Relaxed structures: Al0.0625Ga0.9375Sb/InAs on In0.0625Al0.9375Sb(001)

Each layer is strained to the substrate's lattice, and an alloy is one quasirandom cell.

A superlattice of the two layers (Al2As24Ga22In24Sb24), relaxed in r2SCAN:
96
Lattice="8.7497 0 0 0 8.7497 0 0 0 36.0688" pbc="T T T"
Al 0 0 0.741
Ga 4.375 0 0.779
Ga 0 4.375 0.778
Ga 4.375 4.375 0.773
Sb 2.185 0 2.273
Sb 6.565 0 2.273
Sb 2.189 4.375 2.279
Sb 6.561 4.375 2.279
Ga 2.189 2.185 3.782
Ga 6.561 2.185 3.782
Ga 2.189 6.565 3.782
Ga 6.561 6.565 3.782
Sb 0 2.187 5.293
Sb 4.375 2.188 5.294
Sb 0 6.563 5.293
Sb 4.375 6.562 5.294
Ga 0 0 6.805
Ga 4.375 0 6.805
Ga 0 4.375 6.803
Ga 4.375 4.375 6.801
Sb 2.188 0 8.316
Sb 6.562 0 8.316
Sb 2.19 4.375 8.311
Sb 6.559 4.375 8.311
Ga 2.19 2.191 9.823
Ga 6.56 2.191 9.823
Ga 2.19 6.559 9.823
Ga 6.56 6.559 9.823
Sb 0 2.196 11.33
Sb 4.375 2.188 11.337
Sb 0 6.554 11.33
Sb 4.375 6.562 11.337
Al 0 0 12.847
Ga 4.375 0 12.85
Ga 0 4.375 12.846
Ga 4.375 4.375 12.848
Sb 2.196 0 14.364
Sb 6.554 0 14.364
Sb 2.188 4.375 14.357
Sb 6.562 4.375 14.357
Ga 2.191 2.189 15.874
Ga 6.559 2.189 15.874
Ga 2.191 6.56 15.874
Ga 6.559 6.56 15.873
Sb 0 2.188 17.367
Sb 4.375 2.191 17.373
Sb 0 6.562 17.367
Sb 4.375 6.559 17.373
In 0 0 19.099
In 4.375 0 19.1
In 0 4.375 19.1
In 4.375 4.375 19.107
As 2.187 0 20.597
As 6.563 0 20.597
As 2.186 4.375 20.599
As 6.564 4.375 20.599
In 2.187 2.187 22.097
In 6.563 2.187 22.097
In 2.187 6.563 22.097
In 6.563 6.563 22.097
As 0 2.187 23.589
As 4.375 2.187 23.588
As 0 6.563 23.589
As 4.375 6.562 23.588
In 0 0 25.084
In 4.375 0 25.083
In 0 4.375 25.083
In 4.375 4.375 25.083
As 2.188 0 26.575
As 6.562 0 26.575
As 2.188 4.375 26.575
As 6.562 4.375 26.575
In 2.187 2.187 28.069
In 6.562 2.187 28.069
In 2.187 6.562 28.069
In 6.562 6.562 28.069
As 0 2.187 29.562
As 4.375 2.187 29.562
As 0 6.562 29.562
As 4.375 6.563 29.562
In 0 0 31.055
In 4.375 0 31.056
In 0 4.375 31.055
In 4.375 4.375 31.054
As 2.187 0 32.549
As 6.563 0 32.549
As 2.188 4.375 32.547
As 6.562 4.375 32.547
In 2.189 2.189 34.041
In 6.561 2.189 34.041
In 2.189 6.56 34.041
In 6.561 6.56 34.041
As 0 2.191 35.55
As 4.375 2.187 35.55
As 0 6.559 35.55
As 4.375 6.563 35.55
